Relaxed structures: Fddd RuGa2(001) on Fm-3m Mg2Sn(111)

1 cell of RuGa2(001) on 1 of Mg2Sn(111), with [1-10] along [10-1]; the film is strained by +1.1% and +1.1% in the plane and −0.5% along its normal. The learned potential PET-MAD placed the film on the substrate, for up to three pairs of terminations. DFT then relaxed up to 6 Å on each side of the interface, with the rest of the substrate held and the rest of the film rigid, and the same atoms of each slab alone.

The interface (22 Ga, 12 Mg, 11 Ru and 6 Sn atoms), relaxed in r2SCAN+rVV10:
51
Lattice="4.7641 0 0 -2.382 4.1258 0 0 0 60.48" pbc="T T F"
Mg -2.38 4.125 7.918
Sn 2.382 1.374 8.569
Mg 0.003 2.749 9.657
Mg 2.385 1.374 11.541
Sn 0 2.751 12.547
Mg 0 0 13.519
Mg 0 2.751 15.464
Sn 0 0 16.437
Mg 2.382 1.375 17.409
Mg 0 0 19.354
Sn 2.382 1.375 20.327
Mg 0 2.751 21.299
Mg 2.382 1.375 23.244
Sn 0 2.751 24.216
Mg 2.374 4.119 25.191
Mg 0.097 2.581 27.117
Sn 2.47 3.944 28.176
Mg 2.519 1.162 28.709
Ga -0.774 3.416 30.817
Ru 4.049 0.73 30.917
Ga 1.602 2.155 30.995
Ga 0.467 4.124 33.038
Ga 0.413 1.382 33.112
Ru 2.87 2.785 33.076
Ga 2.829 1.398 35.218
Ru 0.473 2.78 35.226
Ga -1.887 4.119 35.245
Ru 1.66 0.712 37.379
Ga -0.699 2.073 37.379
Ga 1.641 3.474 37.379
Ru 4.044 0.711 39.534
Ga 1.682 2.072 39.535
Ga -0.741 3.474 39.535
Ga 2.874 0.01 41.691
Ga 0.45 1.411 41.691
Ru 2.851 2.775 41.69
Ga 0.491 0.01 43.847
Ga 2.832 1.411 43.847
Ru 0.471 2.774 43.846
Ru 1.66 0.712 46.002
Ga -0.699 2.073 46.002
Ga 1.641 3.474 46.002
Ru 4.044 0.712 48.123
Ga 1.681 2.065 48.156
Ga -0.738 3.48 48.156
Ru 2.853 2.772 50.248
Ga 2.88 0.03 50.327
Ga 0.444 1.391 50.328
Ru 0.476 2.773 52.364
Ga 2.86 1.443 52.577
Ga -1.902 4.106 52.576

The strained slab of Fddd RuGa2(001) alone (22 Ga and 11 Ru atoms), relaxed in r2SCAN+rVV10:
33
Lattice="4.7641 0 0 -2.382 4.1258 0 0 0 35.84" pbc="T T F"
Ga 1.636 2.104 7.072
Ga -0.753 3.43 7.062
Ru 4.027 0.717 7.238
Ga 0.445 1.425 9.303
Ru 2.828 2.774 9.319
Ga 0.45 4.124 9.297
Ga 0.469 0.01 11.458
Ga 2.806 1.413 11.457
Ru 0.446 2.776 11.469
Ru 1.635 0.713 13.612
Ga -0.724 2.074 13.612
Ga 1.616 3.476 13.612
Ru 4.019 0.713 15.767
Ga 1.657 2.074 15.768
Ga -0.766 3.476 15.768
Ga 2.849 0.011 17.924
Ga 0.425 1.413 17.923
Ru 2.826 2.776 17.923
Ga 0.466 0.011 20.079
Ga 2.807 1.413 20.08
Ru 0.446 2.776 20.079
Ru 1.635 0.713 22.235
Ga -0.724 2.074 22.235
Ga 1.616 3.476 22.235
Ru 4.019 0.714 24.355
Ga 1.656 2.066 24.389
Ga -0.763 3.482 24.389
Ru 2.828 2.774 26.481
Ga 2.855 0.031 26.56
Ga 0.419 1.393 26.561
Ru 0.451 2.774 28.597
Ga 2.835 1.445 28.81
Ga -1.927 4.107 28.808
